Relaxed structures: In0.5Al0.3125Ga0.1875As/In0.5625Ga0.4375As0.3125P0.6875 on InP(001)

Each layer is strained to the substrate's lattice, and an alloy is one quasirandom cell.

A superlattice of the two layers (Al9As33Ga16In23P15), relaxed in r2SCAN:
96
Lattice="8.3226 0 0 0 8.3226 0 0 0 34.3805" pbc="T T T"
Al 0.024 4.203 0.75
Al 4.132 4.166 0.746
Al 4.138 8.309 0.726
In 0.015 8.288 0.776
As 6.235 4.221 2.058
As 2.082 4.159 2.153
As 6.116 8.249 2.172
As 2.2 8.321 2.249
Ga 6.194 6.198 3.54
Al 2.11 2.109 3.579
In 6.202 2.112 3.626
Ga 2.115 6.208 3.567
As 8.313 6.237 4.861
As 0.117 2.073 4.995
As 4.16 6.132 4.988
As 4.029 2.185 5.111
In 0.036 4.199 6.515
Al 4.126 4.195 6.519
In 0.039 8.273 6.516
In 4.125 8.282 6.521
As 6.133 4.163 7.923
As 6.245 0.004 8.04
As 2.191 4.269 8.04
As 2.081 8.213 8.156
In 2.116 2.114 9.568
In 6.2 2.119 9.567
Ga 2.118 6.205 9.563
In 6.205 6.209 9.56
As 0.107 6.124 10.974
As 8.32 2.194 11.101
As 4.051 6.244 11.094
As 4.158 2.07 11.223
Al 0.038 4.202 12.5
Al 4.129 4.198 12.491
In 0.044 8.279 12.482
Al 4.119 8.277 12.528
As 6.234 4.289 13.792
As 2.097 4.162 13.914
As 6.155 8.193 13.9
As 2.168 8.318 14.043
Al 2.11 2.122 15.348
In 6.209 2.11 15.271
Ga 6.213 6.205 15.35
Ga 2.099 6.195 15.356
As 0.073 2.178 16.713
As 0 6.154 16.695
As 4.087 2.101 16.813
As 4.151 6.221 16.773
Ga 4.135 8.32 18.145
In 0.029 0.008 18.182
Ga 4.186 4.166 18.179
Ga 8.3 4.158 18.161
P 6.242 4.173 19.45
As 2.085 4.103 19.532
As 6.123 8.311 19.568
As 2.205 0.081 19.66
Ga 2.163 2.139 21.031
In 6.167 2.162 21.024
In 2.112 6.206 21.095
In 6.2 6.162 21.071
As 0.109 2.089 22.393
P 4.051 2.21 22.498
P 0.001 6.24 22.498
P 4.148 6.129 22.608
In 4.108 0.034 23.917
Ga 4.106 4.145 23.93
In 0.058 4.179 23.973
In 0.062 8.309 23.968
P 6.119 4.146 25.212
P 6.232 0.016 25.317
P 2.211 4.163 25.411
P 2.104 0.007 25.524
In 6.205 2.116 26.732
Ga 2.171 6.205 26.743
In 6.156 6.211 26.71
Ga 2.13 2.127 26.764
P 0.096 2.201 28.048
As 0.099 6.127 28.085
P 4.074 2.083 28.167
P 4.058 6.24 28.197
Ga 4.1 0.015 29.454
In 0.056 0.064 29.454
Ga 0.01 4.095 29.486
Ga 4.154 4.145 29.452
P 6.221 4.149 30.708
As 6.138 8.318 30.818
As 2.11 4.06 30.867
As 2.182 0.102 30.985
In 6.156 2.149 32.301
In 6.204 6.158 32.309
Ga 2.175 2.123 32.391
In 2.109 6.203 32.373
As 0.078 2.18 33.715
P 4.086 2.101 33.846
P 8.31 6.138 33.77
P 4.164 6.22 33.879
